Relaxed structures: P6/mmm MgB2(10-11) on Pbam Ca2SnO4(111)

5 cells of MgB2(10-11) on 1 of Ca2SnO4(111), with [01-1-1] along [10-1]; the film is strained by +4.0% and −4.7% in the plane and +0.4% along its normal. The learned potential PET-MAD placed the film on the substrate, for up to three pairs of terminations. DFT then relaxed up to 6 Å on each side of the interface, with the rest of the substrate held and the rest of the film rigid, and the same atoms of each slab alone.

The interface (60 B, 28 Ca, 30 Mg, 56 O and 14 Sn atoms), relaxed in r2SCAN+rVV10:
188
Lattice="6.612 0 0 1.6152 10.0887 0 0 0 44.8" pbc="T T F"
O 7.226 8.721 6.989
Ca 6.734 3.778 7.239
O 1.829 0.023 7.294
O 5.851 5.804 7.419
Ca 5.01 8.507 7.43
O 4.54 3.338 7.612
Sn 6.548 0.04 7.97
O 3.272 7.055 8.015
Ca 2.81 1.874 8.124
Sn 4.016 5.229 8.071
O 2.01 4.478 8.381
Ca 7.611 6.909 8.357
O 0.409 1.945 8.59
O 4.548 0.5 8.821
O 5.707 7.803 9.642
O 1.758 9.224 9.826
Ca 5.21 2.7 9.884
O 4.228 4.992 10.099
Ca 3.453 7.733 10.273
O 2.924 2.48 10.39
Sn 2.243 4.379 10.569
Sn 6.372 9.464 10.573
O 1.606 6.288 10.663
Ca 1.114 1.114 10.869
O 6.937 3.707 11.162
Ca 5.968 6.064 11.22
O 5.459 1.052 11.497
O 4.441 9.703 11.464
O 4.087 6.959 12.382
O 6.712 8.406 12.403
Ca 3.612 1.968 12.595
O 2.598 4.274 12.671
Ca 1.814 6.901 12.977
O 1.34 1.696 13.127
Sn 0.656 3.6 13.281
Sn 4.77 8.644 13.281
O 6.585 5.504 13.435
Ca 6.111 0.299 13.586
O 5.326 2.925 13.892
Ca 4.312 5.231 13.967
O 3.838 0.241 14.181
O 2.828 8.882 14.159
O 2.471 6.159 15.108
O 5.097 7.607 15.129
Ca 1.997 1.168 15.321
O 0.983 3.474 15.397
Ca 6.811 6.101 15.703
O 6.336 0.896 15.853
Sn 5.653 2.8 16.007
Sn 3.155 7.844 16.007
O 4.97 4.704 16.161
Ca 6.111 9.588 16.312
O 3.711 2.125 16.617
Ca 2.697 4.431 16.693
O 7.824 8.082 16.885
O 3.838 9.53 16.907
O 7.468 5.359 17.834
O 3.482 6.807 17.855
Ca 0.382 0.368 18.047
O 5.98 2.674 18.123
Ca 5.196 5.301 18.429
O 4.721 0.096 18.579
Sn 4.038 2 18.733
Sn 1.54 7.044 18.733
O 3.355 3.904 18.887
Ca 4.495 8.788 19.038
O 2.096 1.326 19.343
Ca 1.082 3.631 19.419
O 6.209 7.282 19.611
O 2.223 8.73 19.633
O 5.861 4.55 20.54
O 1.863 6.033 20.582
O 4.379 1.844 20.822
Ca 6.996 9.658 20.795
Ca 3.575 4.495 21.126
O 4.727 9.364 21.33
Sn 6.537 6.271 21.409
Sn 2.426 1.185 21.455
O 1.742 3.097 21.612
Ca 2.85 8.021 21.816
O 0.57 0.439 22.143
Ca 6.102 2.769 22.051
O 4.578 6.464 22.227
O 7.135 7.962 22.401
O 4.198 3.683 23.23
O 6.902 5.277 23.212
O 2.89 1.08 23.517
Ca 5.316 8.973 23.583
Ca 1.855 3.731 23.894
Sn 4.933 5.401 24.029
O 6.806 2.328 24.194
O 3.084 8.399 24.191
Sn 0.989 0.43 24.373
Ca 7.647 7.421 24.553
Ca 4.665 1.965 24.71
O 7.249 9.926 24.864
O 5.471 7.735 25.697
O 0.938 5.587 25.98
Mg 3.551 8.155 26.231
B 2.017 0.476 26.663
B 5.998 8.462 26.815
Mg 6 0.043 26.946
B 3.924 4.421 26.935
Mg 5.718 6.045 26.927
B 1.681 6.451 26.914
B 6.339 2.474 27.049
Mg 1.421 4.104 27.19
B 1.129 1.752 27.439
Mg 3.527 2.104 27.414
B 5.346 3.694 27.373
B 5.083 9.851 27.392
B 3.174 5.849 27.469
B 7.479 7.849 27.5
B 4.166 0.467 28.935
B 3.894 6.59 28.894
B 1.554 8.587 28.911
B 1.824 2.506 28.999
B 6.188 4.55 28.976
Mg 1.635 0.143 29.227
Mg 1.291 6.271 29.321
Mg 5.571 8.252 29.271
Mg 5.875 2.18 29.388
Mg 3.579 4.243 29.376
B 1.044 3.89 29.645
B 5.362 5.917 29.6
B 3.032 7.941 29.64
B 7.309 9.947 29.646
B 3.352 1.853 29.692
B 6.418 0.607 31.07
B 4.083 2.629 31.08
B 1.77 4.668 31.07
B 6.08 6.681 31.06
B 3.753 8.684 31.065
Mg 3.879 0.29 31.437
Mg 1.551 2.31 31.441
Mg 5.841 4.342 31.444
Mg 3.529 6.365 31.433
Mg 7.825 8.374 31.424
B 5.608 2.009 31.804
B 3.287 4.027 31.804
B 7.577 6.045 31.804
B 5.255 8.062 31.804
B 2.933 10.08 31.804
B 2.087 0.738 33.217
B 6.377 2.756 33.217
B 4.056 4.773 33.217
B 1.734 6.791 33.217
B 6.024 8.809 33.217
Mg 6.138 0.422 33.547
Mg 3.816 2.44 33.547
Mg 1.494 4.458 33.547
Mg 5.785 6.475 33.547
Mg 3.463 8.493 33.547
B 3.6 0.11 33.916
B 1.278 2.127 33.916
B 5.568 4.145 33.916
B 3.246 6.163 33.916
B 7.537 8.181 33.916
B 4.323 0.868 35.356
B 2.002 2.886 35.356
B 6.292 4.904 35.356
B 3.97 6.921 35.356
B 1.648 8.939 35.356
Mg 1.799 0.524 35.596
Mg 6.089 2.542 35.596
Mg 3.767 4.559 35.596
Mg 1.446 6.577 35.596
Mg 5.736 8.595 35.596
B 5.795 0.193 36.04
B 3.473 2.21 36.04
B 1.152 4.228 36.04
B 5.442 6.246 36.04
B 3.12 8.264 36.04
B 6.552 0.943 37.624
B 4.231 2.96 37.624
B 1.909 4.978 37.624
B 6.199 6.996 37.624
B 3.877 9.014 37.624
Mg 4.004 0.6 37.827
Mg 1.682 2.618 37.827
Mg 5.973 4.635 37.827
Mg 3.651 6.653 37.827
Mg 7.941 8.671 37.827
B 1.389 0.254 37.965
B 5.68 2.272 37.965
B 3.358 4.289 37.965
B 1.036 6.307 37.965
B 5.326 8.325 37.965

The slab of Pbam Ca2SnO4(111) alone (28 Ca, 56 O and 14 Sn atoms), relaxed in r2SCAN+rVV10:
98
Lattice="6.612 0 0 1.6152 10.0887 0 0 0 32" pbc="T T F"
O 7.226 8.721 6.981
Ca 6.734 3.778 7.231
O 1.829 0.023 7.286
O 5.851 5.804 7.411
Ca 5.01 8.507 7.422
O 4.54 3.338 7.604
Sn 6.548 0.04 7.962
O 3.272 7.055 8.007
Ca 2.81 1.874 8.116
Sn 4.016 5.229 8.062
Ca 7.611 6.909 8.349
O 2.01 4.478 8.373
O 0.409 1.945 8.582
O 4.548 0.5 8.813
O 5.707 7.803 9.633
O 1.758 9.224 9.818
Ca 5.21 2.7 9.876
O 4.228 4.992 10.091
Ca 3.453 7.733 10.264
O 2.924 2.48 10.382
Sn 2.243 4.379 10.56
Sn 6.372 9.464 10.565
O 1.606 6.288 10.655
Ca 1.114 1.114 10.861
O 6.937 3.707 11.154
Ca 5.968 6.064 11.212
O 5.459 1.052 11.489
O 4.441 9.703 11.456
O 4.087 6.959 12.374
O 6.712 8.406 12.395
Ca 3.612 1.968 12.587
O 2.598 4.274 12.663
Ca 1.814 6.901 12.969
O 1.34 1.696 13.119
Sn 0.656 3.6 13.273
Sn 4.77 8.644 13.273
O 6.585 5.504 13.427
Ca 6.111 0.299 13.578
O 5.326 2.925 13.883
Ca 4.312 5.231 13.959
O 3.838 0.241 14.173
O 2.828 8.882 14.151
O 2.471 6.159 15.1
O 5.097 7.607 15.121
Ca 1.997 1.168 15.313
O 0.983 3.474 15.389
Ca 6.811 6.101 15.695
O 6.336 0.896 15.845
Sn 5.653 2.8 15.999
Sn 3.155 7.844 15.999
O 4.97 4.704 16.153
Ca 6.111 9.588 16.303
O 3.711 2.125 16.609
Ca 2.697 4.431 16.685
O 7.824 8.082 16.877
O 3.838 9.53 16.899
O 7.468 5.359 17.826
O 3.482 6.807 17.847
Ca 0.382 0.368 18.039
O 5.98 2.674 18.115
Ca 5.196 5.301 18.421
O 4.721 0.096 18.571
Sn 4.038 2 18.725
Sn 1.54 7.044 18.725
O 3.355 3.904 18.879
Ca 4.495 8.788 19.029
O 2.096 1.326 19.335
Ca 1.082 3.631 19.411
O 6.209 7.282 19.603
O 2.223 8.73 19.625
O 5.845 4.545 20.512
O 1.867 5.985 20.546
O 4.363 1.896 20.85
Ca 6.956 9.621 20.782
Ca 3.574 4.482 21.136
O 4.703 9.4 21.345
Sn 2.448 1.22 21.435
Sn 6.549 6.223 21.428
O 1.766 3.119 21.619
Ca 2.857 7.957 21.738
O 0.464 0.602 21.913
Ca 6.091 2.9 22.127
O 4.554 6.47 22.185
O 7.214 7.883 22.366
O 6.747 5.096 23.182
O 4.285 3.658 23.43
O 2.679 1.124 23.626
Ca 5.31 8.773 23.636
Sn 0.681 0.374 23.935
Ca 1.875 3.732 23.877
Sn 4.763 5.564 24.03
O 3.034 8.641 23.995
O 6.762 2.257 24.39
Ca 1.292 7.196 24.561
O 7.071 9.888 24.57
O 2.862 5.603 24.67
Ca 4.567 1.819 24.76
O 5.69 6.964 25.023

The strained slab of P6/mmm MgB2(10-11) alone (60 B and 30 Mg atoms), relaxed in r2SCAN+rVV10:
90
Lattice="6.612 0 0 1.6152 10.0887 0 0 0 24" pbc="T T F"
B 2.149 0.522 6.459
B 6.439 2.54 6.459
B 4.117 4.558 6.459
B 1.796 6.575 6.459
B 6.086 8.593 6.459
Mg 6.123 0.172 6.658
Mg 3.801 2.19 6.658
Mg 1.48 4.207 6.658
Mg 5.77 6.225 6.658
Mg 3.448 8.243 6.658
B 1.255 1.825 6.791
B 5.545 3.843 6.791
B 3.224 5.86 6.791
B 7.514 7.878 6.791
B 5.192 9.896 6.791
B 4.284 0.553 8.439
B 1.963 2.57 8.439
B 6.253 4.588 8.439
B 3.931 6.606 8.439
B 1.609 8.624 8.439
Mg 1.66 0.227 8.875
Mg 5.951 2.245 8.875
Mg 3.629 4.262 8.875
Mg 1.307 6.28 8.875
Mg 5.597 8.298 8.875
B 3.436 1.89 9.101
B 1.114 3.908 9.101
B 5.404 5.926 9.1
B 3.082 7.944 9.101
B 7.372 9.961 9.101
B 6.469 0.641 10.569
B 4.147 2.659 10.569
B 1.825 4.676 10.569
B 6.115 6.694 10.569
B 3.794 8.712 10.569
Mg 3.92 0.325 10.945
Mg 1.598 2.342 10.945
Mg 5.888 4.36 10.945
Mg 3.566 6.378 10.945
Mg 7.856 8.396 10.945
B 1.368 0.005 11.296
B 5.658 2.023 11.296
B 3.336 4.041 11.296
B 1.015 6.058 11.296
B 5.305 8.076 11.296
B 2.137 0.751 12.709
B 6.427 2.769 12.709
B 4.105 4.787 12.709
B 1.784 6.804 12.709
B 6.074 8.822 12.709
Mg 6.188 0.436 13.039
Mg 3.866 2.454 13.039
Mg 1.544 4.471 13.039
Mg 5.834 6.489 13.039
Mg 3.513 8.507 13.039
B 3.649 0.123 13.407
B 1.327 2.141 13.407
B 5.618 4.159 13.407
B 3.296 6.176 13.407
B 7.586 8.194 13.407
B 4.373 0.882 14.848
B 2.051 2.899 14.848
B 6.342 4.917 14.848
B 4.02 6.935 14.848
B 1.698 8.953 14.848
Mg 1.849 0.537 15.088
Mg 6.139 2.555 15.088
Mg 3.817 4.573 15.088
Mg 1.495 6.591 15.088
Mg 5.785 8.608 15.088
B 5.845 0.206 15.532
B 3.523 2.224 15.532
B 1.201 4.242 15.532
B 5.492 6.259 15.532
B 3.17 8.277 15.532
B 6.602 0.956 17.116
B 4.28 2.974 17.116
B 1.958 4.992 17.116
B 6.249 7.009 17.116
B 3.927 9.027 17.116
Mg 4.054 0.614 17.318
Mg 1.732 2.631 17.318
Mg 6.022 4.649 17.318
Mg 3.7 6.667 17.318
Mg 7.991 8.684 17.318
B 1.439 0.267 17.457
B 5.729 2.285 17.457
B 3.408 4.303 17.457
B 1.086 6.321 17.457
B 5.376 8.338 17.457
